Relaxed crystal structures

Ti3Ga2N2 (P-3m1), relaxed in r2SCAN:
{"group": "P-3m1", "cell": {"a": 2.978, "c": 11.255}, "sites": [["Ti", "1a", 0, 0, 0], ["N", "2d", "1/3", "2/3", 0.1087], ["Ti", "2d", "2/3", "1/3", 0.2158], ["Ga", "2d", "1/3", "2/3", 0.4076]]}

Ti3Ga2N2 (P63/mmc), relaxed in r2SCAN:
{"group": "P6_3/mmc", "cell": {"a": 2.997, "c": 23.113}, "sites": [["Ti", "2a", 0, 0, 0], ["N", "4f", "1/3", "2/3", 0.054], ["Ti", "4f", "2/3", "1/3", 0.102], ["Ga", "4f", "1/3", "2/3", 0.1967]]}

Ti8Ga5N4 (P-6m2), relaxed in r2SCAN:
{"group": "P-6m2", "cell": {"a": 2.999, "c": 28.935}, "sites": [["Ga", "1c", "1/3", "2/3", 0], ["Ti", "2i", "2/3", "1/3", 0.0747], ["N", "2g", 0, 0, 0.1145], ["Ti", "2h", "1/3", "2/3", 0.1543], ["Ga", "2i", "2/3", "1/3", 0.2289], ["Ti", "2h", "1/3", "2/3", 0.3035], ["N", "2g", 0, 0, 0.3437], ["Ti", "2i", "2/3", "1/3", 0.383], ["Ga", "2h", "1/3", "2/3", 0.4574]]}

Ti8Ga5N4 (P-6m2), relaxed in PBEsol:
{"group": "P-6m2", "cell": {"a": 2.978, "c": 28.811}, "sites": [["Ga", "1c", "1/3", "2/3", 0], ["Ti", "2i", "2/3", "1/3", 0.0748], ["N", "2g", 0, 0, 0.1145], ["Ti", "2h", "1/3", "2/3", 0.154], ["Ga", "2i", "2/3", "1/3", 0.2289], ["Ti", "2h", "1/3", "2/3", 0.3036], ["N", "2g", 0, 0, 0.3435], ["Ti", "2i", "2/3", "1/3", 0.3826], ["Ga", "2h", "1/3", "2/3", 0.4572]]}

Ti3Ga2B4 (P-6m2), relaxed in PBEsol:
{"group": "P-6m2", "cell": {"a": 3.012, "c": 13.035}, "sites": [["Ti", "1a", 0, 0, 0], ["B", "2h", "1/3", "2/3", 0.1229], ["B", "2i", "2/3", "1/3", 0.1236], ["Ti", "2g", 0, 0, 0.24], ["Ga", "2h", "1/3", "2/3", 0.4054]]}

Ti8Ga5C4 (P-6m2), relaxed in r2SCAN:
{"group": "P-6m2", "cell": {"a": 3.068, "c": 29.141}, "sites": [["Ga", "1c", "1/3", "2/3", 0], ["Ti", "2i", "2/3", "1/3", 0.0755], ["C", "2g", 0, 0, 0.1146], ["Ti", "2h", "1/3", "2/3", 0.1538], ["Ga", "2i", "2/3", "1/3", 0.2292], ["Ti", "2h", "1/3", "2/3", 0.3047], ["C", "2g", 0, 0, 0.3439], ["Ti", "2i", "2/3", "1/3", 0.3828], ["Ga", "2h", "1/3", "2/3", 0.4579]]}

Ti9Ga4B12 (P-6m2), relaxed in r2SCAN:
{"group": "P-6m2", "cell": {"a": 3.026, "c": 34.478}, "sites": [["Ti", "1a", 0, 0, 0], ["B", "2h", "1/3", "2/3", 0.0469], ["B", "2i", "2/3", "1/3", 0.0473], ["Ti", "2g", 0, 0, 0.0917], ["Ga", "2h", "1/3", "2/3", 0.1549], ["Ti", "2g", 0, 0, 0.2181], ["B", "2h", "1/3", "2/3", 0.2628], ["B", "2i", "2/3", "1/3", 0.2625], ["Ti", "2g", 0, 0, 0.3098], ["B", "2h", "1/3", "2/3", 0.3567], ["B", "2i", "2/3", "1/3", 0.357], ["Ti", "2g", 0, 0, 0.4014], ["Ga", "2h", "1/3", "2/3", 0.4642]]}

Ti3InGaB4 (Pmn21), relaxed in PBEsol:
{"group": "Pmn2_1", "cell": {"a": 3.04, "b": 13.385, "c": 5.258}, "sites": [["Ti", "2a", 0, 0.0001, 0], ["Ti", "2a", 0, 0.2326, 0.0005], ["Ti", "2a", 0, 0.7678, -0.0004], ["B", "2a", 0, 0.1191, 0.3332], ["B", "2a", 0, 0.12, 0.6667], ["B", "2a", 0, 0.8804, 0.3335], ["B", "2a", 0, 0.8799, 0.6666], ["Ga", "2a", 0, 0.39, 0.3348], ["In", "2a", 0, 0.5885, 0.3334]]}

Ti7In2Ga2B8 (Pmn21), relaxed in r2SCAN:
{"group": "Pmn2_1", "cell": {"a": 3.05, "b": 28.91, "c": 5.274}, "sites": [["Ti", "2a", 0, 0, 0], ["Ti", "2a", 0, 0.1092, -0.0038], ["Ti", "2a", 0, 0.8918, 0.0035], ["Ti", "2a", 0, 0.2678, -0.0042], ["Ti", "2a", 0, 0.7312, 0.0041], ["Ti", "2a", 0, 0.3749, 0.0017], ["Ti", "2a", 0, 0.6252, -0.0016], ["B", "2a", 0, 0.0559, 0.3329], ["B", "2a", 0, 0.056, 0.6668], ["B", "2a", 0, 0.9443, 0.3337], ["B", "2a", 0, 0.9436, 0.6665], ["B", "2a", 0, 0.3213, 0.3329], ["B", "2a", 0, 0.3218, 0.6669], ["B", "2a", 0, 0.6782, 0.3338], ["B", "2a", 0, 0.6788, 0.6665], ["In", "2a", 0, 0.1884, 0.3362], ["Ga", "2a", 0, 0.8116, 0.3329], ["Ga", "2a", 0, 0.4488, 0.3342], ["In", "2a", 0, 0.5412, 0.3318]]}

Ti7Tl2Ga2B8 (Pmn21), relaxed in r2SCAN:
{"group": "Pmn2_1", "cell": {"a": 3.062, "b": 28.928, "c": 5.298}, "sites": [["Ti", "2a", 0, 0, 0], ["Ti", "2a", 0, 0.1087, -0.0045], ["Ti", "2a", 0, 0.8923, 0.0041], ["Ti", "2a", 0, 0.2677, -0.0048], ["Ti", "2a", 0, 0.7313, 0.0052], ["Ti", "2a", 0, 0.3742, 0.0023], ["Ti", "2a", 0, 0.6258, -0.0015], ["B", "2a", 0, 0.0558, 0.3329], ["B", "2a", 0, 0.0558, 0.6667], ["B", "2a", 0, 0.9445, 0.3338], ["B", "2a", 0, 0.9436, 0.6665], ["B", "2a", 0, 0.3208, 0.3331], ["B", "2a", 0, 0.3215, 0.6672], ["B", "2a", 0, 0.6785, 0.3342], ["B", "2a", 0, 0.6793, 0.6667], ["Tl", "2a", 0, 0.1882, 0.3348], ["Ga", "2a", 0, 0.812, 0.334], ["Ga", "2a", 0, 0.4475, 0.3369], ["Tl", "2a", 0, 0.5407, 0.3311]]}

Ti7Tl2Ga2B8 (Pm), no spin, relaxed in r2SCAN:
{"group": "Pm", "cell": {"a": 5.301, "b": 3.064, "c": 28.91, "beta": 90.01}, "sites": [["Ti", "1a", 0, 0, 0], ["Ti", "1b", 0.5, 0.5, -0.0001], ["Ti", "1a", 0.9957, 0, 0.1087], ["Ti", "1b", 0.4953, 0.5, 0.8912], ["Ti", "1a", 0.004, 0, 0.8922], ["Ti", "1b", 0.5043, 0.5, 0.1077], ["Ti", "1a", 0.9951, 0, 0.2677], ["Ti", "1b", 0.4948, 0.5, 0.7322], ["Ti", "1a", 0.0042, 0, 0.7312], ["Ti", "1b", 0.5048, 0.5, 0.2687], ["Ti", "1a", 0.0012, 0, 0.3745], ["Ti", "1b", 0.5006, 0.5, 0.6259], ["Ti", "1a", -0.0015, 0, 0.6258], ["Ti", "1b", 0.4993, 0.5, 0.3745], ["B", "1a", 0.333, 0, 0.0558], ["B", "1b", 0.8328, 0.5, 0.9441], ["B", "1a", 0.6668, 0, 0.0558], ["B", "1b", 0.1667, 0.5, 0.9442], ["B", "1a", 0.3337, 0, 0.9444], ["B", "1b", 0.8339, 0.5, 0.0555], ["B", "1a", 0.6664, 0, 0.9436], ["B", "1b", 0.1666, 0.5, 0.0564], ["B", "1a", 0.3331, 0, 0.321], ["B", "1b", 0.8325, 0.5, 0.6789], ["B", "1a", 0.6669, 0, 0.3216], ["B", "1b", 0.1664, 0.5, 0.6785], ["B", "1a", 0.3333, 0, 0.6785], ["B", "1b", 0.834, 0.5, 0.3214], ["B", "1a", 0.6661, 0, 0.6791], ["B", "1b", 0.1667, 0.5, 0.3209], ["Tl", "1a", 0.3347, 0, 0.1882], ["Tl", "1b", 0.8343, 0.5, 0.8118], ["Ga", "1a", 0.3335, 0, 0.8118], ["Ga", "1b", 0.8341, 0.5, 0.1881], ["Ga", "1a", 0.3357, 0, 0.4482], ["Ga", "1b", 0.8332, 0.5, 0.4481], ["Tl", "1a", 0.3318, 0, 0.5411], ["Tl", "1b", 0.8321, 0.5, 0.5409]]}

Ti7Ga2Sn2B8 (Pmn21), relaxed in r2SCAN:
{"group": "Pmn2_1", "cell": {"a": 3.06, "b": 28.588, "c": 5.29}, "sites": [["Ti", "2a", 0, 0, 0], ["Ti", "2a", 0, 0.1102, -0.0037], ["Ti", "2a", 0, 0.8905, 0.0036], ["Ti", "2a", 0, 0.268, -0.0041], ["Ti", "2a", 0, 0.7313, 0.0046], ["Ti", "2a", 0, 0.3763, 0.0025], ["Ti", "2a", 0, 0.624, -0.0019], ["B", "2a", 0, 0.0565, 0.333], ["B", "2a", 0, 0.0565, 0.6667], ["B", "2a", 0, 0.9437, 0.3337], ["B", "2a", 0, 0.943, 0.6666], ["B", "2a", 0, 0.3219, 0.3332], ["B", "2a", 0, 0.3226, 0.6671], ["B", "2a", 0, 0.6777, 0.3339], ["B", "2a", 0, 0.678, 0.6667], ["Sn", "2a", 0, 0.189, 0.3347], ["Ga", "2a", 0, 0.811, 0.334], ["Ga", "2a", 0, 0.4501, 0.3368], ["Sn", "2a", 0, 0.5436, 0.3293]]}

Ti7Cd2Ga2B8 (Pmn21), relaxed in r2SCAN:
{"group": "Pmn2_1", "cell": {"a": 3.029, "b": 29.167, "c": 5.251}, "sites": [["Ti", "2a", 0, 0.0001, 0], ["Ti", "2a", 0, 0.1087, -0.0034], ["Ti", "2a", 0, 0.8925, 0.0031], ["Ti", "2a", 0, 0.2675, -0.0038], ["Ti", "2a", 0, 0.7314, 0.0041], ["Ti", "2a", 0, 0.3742, 0.0007], ["Ti", "2a", 0, 0.626, -0.0002], ["B", "2a", 0, 0.0556, 0.3329], ["B", "2a", 0, 0.0557, 0.6668], ["B", "2a", 0, 0.9446, 0.3338], ["B", "2a", 0, 0.944, 0.6665], ["B", "2a", 0, 0.3208, 0.333], ["B", "2a", 0, 0.3212, 0.667], ["B", "2a", 0, 0.6786, 0.3342], ["B", "2a", 0, 0.6793, 0.6667], ["Cd", "2a", 0, 0.188, 0.3336], ["Ga", "2a", 0, 0.812, 0.3367], ["Ga", "2a", 0, 0.4473, 0.3359], ["Cd", "2a", 0, 0.5406, 0.3299]]}

Ti7In2Ga2B8 (Pmn21), relaxed in PBEsol:
{"group": "Pmn2_1", "cell": {"a": 3.035, "b": 28.687, "c": 5.252}, "sites": [["Ti", "2a", 0, 0, 0], ["Ti", "2a", 0, 0.1089, -0.0037], ["Ti", "2a", 0, 0.892, 0.0034], ["Ti", "2a", 0, 0.2676, -0.0042], ["Ti", "2a", 0, 0.7315, 0.0041], ["Ti", "2a", 0, 0.3747, 0.0015], ["Ti", "2a", 0, 0.6254, -0.0014], ["B", "2a", 0, 0.0558, 0.3329], ["B", "2a", 0, 0.0558, 0.6668], ["B", "2a", 0, 0.9444, 0.3337], ["B", "2a", 0, 0.9437, 0.6665], ["B", "2a", 0, 0.321, 0.3329], ["B", "2a", 0, 0.3216, 0.6669], ["B", "2a", 0, 0.6784, 0.3338], ["B", "2a", 0, 0.679, 0.6665], ["In", "2a", 0, 0.1882, 0.3358], ["Ga", "2a", 0, 0.8119, 0.3331], ["Ga", "2a", 0, 0.4485, 0.334], ["In", "2a", 0, 0.5415, 0.3308]]}

Ti7In2Ga2B8 (P-6m2), relaxed in r2SCAN:
{"group": "P-6m2", "cell": {"a": 3.05, "c": 28.824}, "sites": [["Ti", "1a", 0, 0, 0], ["B", "2h", "1/3", "2/3", 0.056], ["B", "2i", "2/3", "1/3", 0.0565], ["Ti", "2g", 0, 0, 0.1092], ["Ga", "2h", "1/3", "2/3", 0.1848], ["Ti", "2g", 0, 0, 0.2606], ["B", "2h", "1/3", "2/3", 0.3142], ["B", "2i", "2/3", "1/3", 0.314], ["Ti", "2g", 0, 0, 0.3676], ["In", "2h", "1/3", "2/3", 0.4506]]}

Ti7Ga4B8 (P-6m2), relaxed in r2SCAN:
{"group": "P-6m2", "cell": {"a": 3.022, "c": 28.116}, "sites": [["Ti", "1a", 0, 0, 0], ["B", "2h", "1/3", "2/3", 0.0576], ["B", "2i", "2/3", "1/3", 0.058], ["Ti", "2g", 0, 0, 0.1125], ["Ga", "2h", "1/3", "2/3", 0.1902], ["Ti", "2g", 0, 0, 0.2682], ["B", "2h", "1/3", "2/3", 0.3234], ["B", "2i", "2/3", "1/3", 0.3233], ["Ti", "2g", 0, 0, 0.3787], ["Ga", "2h", "1/3", "2/3", 0.4561]]}

Ti7In2Ga2B8 (P-3m1), relaxed in r2SCAN:
{"group": "P-3m1", "cell": {"a": 3.05, "c": 28.725}, "sites": [["Ti", "1a", 0, 0, 0], ["B", "2d", "1/3", "2/3", 0.0561], ["B", "2d", "2/3", "1/3", 0.0568], ["Ti", "2c", 0, 0, 0.1096], ["Ga", "2d", "1/3", "2/3", 0.1854], ["Ti", "2c", 0, 0, 0.2614], ["B", "2d", "1/3", "2/3", 0.3152], ["B", "2d", "2/3", "1/3", 0.3149], ["Ti", "2c", 0, 0, 0.3687], ["In", "2d", "1/3", "2/3", 0.4523]]}
